Relaxed structures: C2/m NbTe2(20-1) on P63mc CdS(11-20)

4 cells of NbTe2(20-1) on 3 of CdS(11-20), with [010] along [1-100]; the film is strained by +4.2% and −2.3% in the plane and −0.2% along its normal. The learned potential PET-MAD placed the film on the substrate, for up to three pairs of terminations. DFT then relaxed up to 6 Å on each side of the interface, with the rest of the substrate held and the rest of the film rigid, and the same atoms of each slab alone.

The interface (54 Cd, 24 Nb, 54 S and 48 Te atoms), relaxed in r2SCAN+rVV10:
180
Lattice="0 7.1867 0 -20.2823 0 0 0 0 43.2" pbc="T T F"
S -19.54 2.268 6.547
S -12.779 2.268 6.547
S -6.018 2.268 6.547
S -16.159 4.918 6.551
S -9.399 4.918 6.551
S -2.638 4.918 6.551
Cd -17.235 2.802 7.165
Cd -10.474 2.802 7.165
Cd -3.713 2.802 7.165
Cd -13.854 4.382 7.165
Cd -7.093 4.382 7.165
Cd -0.332 4.382 7.165
Cd -13.53 1.165 8.668
Cd -6.769 1.165 8.668
Cd -0.008 1.165 8.668
Cd -16.911 6.02 8.672
Cd -10.15 6.02 8.672
Cd -3.39 6.02 8.672
S -16.096 1.238 8.768
S -9.335 1.238 8.768
S -2.574 1.238 8.768
S -19.477 5.948 8.768
S -12.716 5.948 8.768
S -5.955 5.948 8.768
S -19.473 2.373 10.79
S -12.713 2.373 10.79
S -5.952 2.373 10.79
S -16.093 4.813 10.791
S -9.332 4.813 10.791
S -2.571 4.813 10.791
Cd -16.926 2.417 10.861
Cd -10.165 2.417 10.861
Cd -3.404 2.417 10.861
Cd -13.544 4.767 10.861
Cd -6.784 4.767 10.861
Cd -0.023 4.767 10.861
Cd -20.28 1.198 12.887
S -16.059 1.198 12.887
Cd -13.519 1.198 12.887
S -9.299 1.198 12.887
Cd -6.758 1.198 12.887
S -2.538 1.198 12.887
S -19.44 5.989 12.887
Cd -16.899 5.989 12.887
S -12.679 5.989 12.887
Cd -10.138 5.989 12.887
S -5.918 5.989 12.887
Cd -3.378 5.989 12.887
S -19.44 2.396 14.962
Cd -16.899 2.396 14.962
S -12.679 2.396 14.962
Cd -10.138 2.396 14.962
S -5.918 2.396 14.962
Cd -3.378 2.396 14.962
Cd -20.28 4.791 14.962
S -16.059 4.791 14.962
Cd -13.519 4.791 14.962
S -9.299 4.791 14.962
Cd -6.758 4.791 14.962
S -2.538 4.791 14.962
Cd -20.28 1.198 17.036
S -16.059 1.198 17.036
Cd -13.519 1.198 17.036
S -9.299 1.198 17.036
Cd -6.758 1.198 17.036
S -2.538 1.198 17.036
S -19.44 5.989 17.036
Cd -16.899 5.989 17.036
S -12.679 5.989 17.036
Cd -10.138 5.989 17.036
S -5.918 5.989 17.036
Cd -3.378 5.989 17.036
S -19.441 2.397 19.088
Cd -16.898 2.415 19.08
S -12.69 2.365 19.135
Cd -10.148 2.398 19.088
S -5.917 2.373 19.114
Cd -3.37 2.409 19.107
S -16.06 4.809 19.112
Cd -13.513 4.773 19.101
S -9.298 4.784 19.085
Cd -6.755 4.766 19.077
S -2.548 4.818 19.133
Cd -0.006 4.785 19.086
Cd -0.025 1.178 21.146
Cd -10.161 6 21.144
Cd -13.505 1.149 21.233
S -16.053 1.229 21.161
S -9.29 1.192 21.155
Cd -6.733 1.157 21.202
S -2.567 1.261 21.231
S -12.704 5.921 21.222
S -19.432 5.987 21.155
Cd -16.876 6.022 21.202
S -5.909 5.95 21.159
Cd -3.361 6.03 21.233
Cd -17.114 2.753 22.844
Cd -6.972 4.422 22.834
Cd -10.378 2.643 22.887
Cd -0.239 4.532 22.883
Cd -3.551 2.756 23.039
Cd -13.693 4.416 23.013
S -19.497 2.317 23.209
S -9.352 4.859 23.207
S -5.941 2.243 23.319
S -16.077 4.933 23.316
S -12.748 2.18 23.392
S -2.606 4.998 23.392
Te -0.15 0.839 26.133
Te -10.296 6.298 26.136
Te -7.107 0.846 26.186
Te -17.194 2.653 26.2
Te -10.262 2.655 26.156
Te -7.059 4.483 26.203
Te -0.117 4.483 26.155
Te -17.244 6.29 26.194
Te -3.584 2.646 26.598
Te -13.729 4.492 26.605
Te -13.733 0.878 26.664
Te -3.591 6.26 26.666
Nb -0.936 2.645 28.037
Nb -11.082 4.492 28.04
Nb -18.34 0.9 28.126
Nb -11.081 0.877 28.093
Nb -5.227 0.865 28.133
Nb -8.155 2.651 28.094
Nb -18.297 4.472 28.096
Nb -5.193 4.462 28.145
Nb -8.198 6.248 28.125
Nb -15.367 6.272 28.137
Nb -0.938 6.259 28.091
Nb -15.336 2.674 28.152
Te -2.561 0.868 29.54
Te -12.694 2.686 29.535
Te -2.55 4.449 29.532
Te -12.701 6.269 29.546
Te -16.192 0.884 30.047
Te -9.201 0.876 30.027
Te -19.362 2.678 30.011
Te -6.037 2.66 30.038
Te -16.181 4.478 30.042
Te -9.219 4.459 30.005
Te -19.343 6.26 30.023
Te -6.048 6.252 30.042
Te -13.619 0.868 32.781
Te -0.309 0.874 32.822
Te -10.45 2.671 32.822
Te -3.478 2.664 32.781
Te -13.619 4.461 32.781
Te -0.309 4.468 32.822
Te -10.45 6.264 32.822
Te -3.478 6.258 32.781
Te -6.931 0.878 33.313
Te -17.072 2.675 33.313
Te -6.931 4.471 33.313
Te -17.072 6.268 33.313
Nb -11.477 0.876 34.734
Nb -4.257 0.867 34.687
Nb -14.398 2.664 34.687
Nb -1.336 2.673 34.734
Nb -11.477 4.469 34.734
Nb -4.257 4.461 34.687
Nb -14.398 6.257 34.687
Nb -1.336 6.266 34.734
Nb -18.73 0.875 34.757
Nb -8.589 2.671 34.757
Nb -18.73 4.468 34.757
Nb -8.589 6.265 34.757
Te -16.052 0.868 36.158
Te -5.911 2.665 36.158
Te -16.052 4.462 36.158
Te -5.911 6.258 36.158
Te -2.421 0.876 36.644
Te -12.562 2.673 36.644
Te -2.421 4.469 36.644
Te -12.562 6.266 36.644
Te -9.352 0.877 36.682
Te -19.494 2.674 36.682
Te -9.352 4.47 36.682
Te -19.494 6.267 36.682

The strained slab of C2/m NbTe2(20-1) alone (24 Nb and 48 Te atoms), relaxed in r2SCAN+rVV10:
72
Lattice="0 7.1867 0 -20.2823 0 0 0 0 24" pbc="T T F"
Te -0.257 0.872 6.725
Te -10.4 2.667 6.723
Te -0.257 4.465 6.724
Te -10.401 6.26 6.725
Te -7.2 0.871 6.794
Te -17.337 2.667 6.787
Te -7.197 4.465 6.789
Te -17.34 6.261 6.794
Te -13.868 0.871 7.236
Te -3.726 2.668 7.237
Te -13.867 4.464 7.237
Te -3.727 6.261 7.236
Nb -18.439 0.881 8.704
Nb -11.211 0.872 8.653
Nb -8.303 2.672 8.704
Nb -1.067 2.669 8.653
Nb -18.439 4.458 8.704
Nb -11.21 4.46 8.653
Nb -8.302 6.255 8.705
Nb -1.07 6.259 8.653
Nb -5.336 0.874 8.754
Nb -15.478 2.667 8.754
Nb -5.337 4.464 8.753
Nb -15.476 6.259 8.754
Te -2.676 0.873 10.136
Te -12.818 2.668 10.136
Te -2.676 4.464 10.136
Te -12.817 6.259 10.137
Te -16.313 0.871 10.649
Te -9.341 0.871 10.6
Te -19.484 2.668 10.605
Te -6.175 2.668 10.649
Te -16.314 4.464 10.649
Te -9.344 4.464 10.606
Te -19.481 6.261 10.598
Te -6.173 6.261 10.648
Te -13.742 0.865 13.366
Te -0.432 0.872 13.407
Te -10.573 2.668 13.407
Te -3.601 2.662 13.366
Te -13.742 4.458 13.366
Te -0.432 4.465 13.407
Te -10.573 6.262 13.407
Te -3.601 6.255 13.366
Te -7.054 0.875 13.898
Te -17.195 2.672 13.898
Te -7.054 4.468 13.898
Te -17.195 6.265 13.898
Nb -18.854 0.872 15.341
Nb -11.601 0.873 15.319
Nb -4.38 0.865 15.271
Nb -14.521 2.661 15.271
Nb -8.712 2.669 15.341
Nb -1.46 2.67 15.319
Nb -18.854 4.465 15.341
Nb -11.601 4.467 15.319
Nb -4.38 4.458 15.271
Nb -14.521 6.255 15.271
Nb -8.712 6.262 15.341
Nb -1.46 6.263 15.319
Te -16.175 0.865 16.743
Te -6.034 2.662 16.743
Te -16.175 4.459 16.743
Te -6.034 6.255 16.743
Te -2.544 0.873 17.229
Te -12.685 2.67 17.229
Te -2.544 4.466 17.229
Te -12.685 6.263 17.229
Te -9.476 0.874 17.266
Te -19.617 2.671 17.266
Te -9.476 4.467 17.266
Te -19.617 6.264 17.266
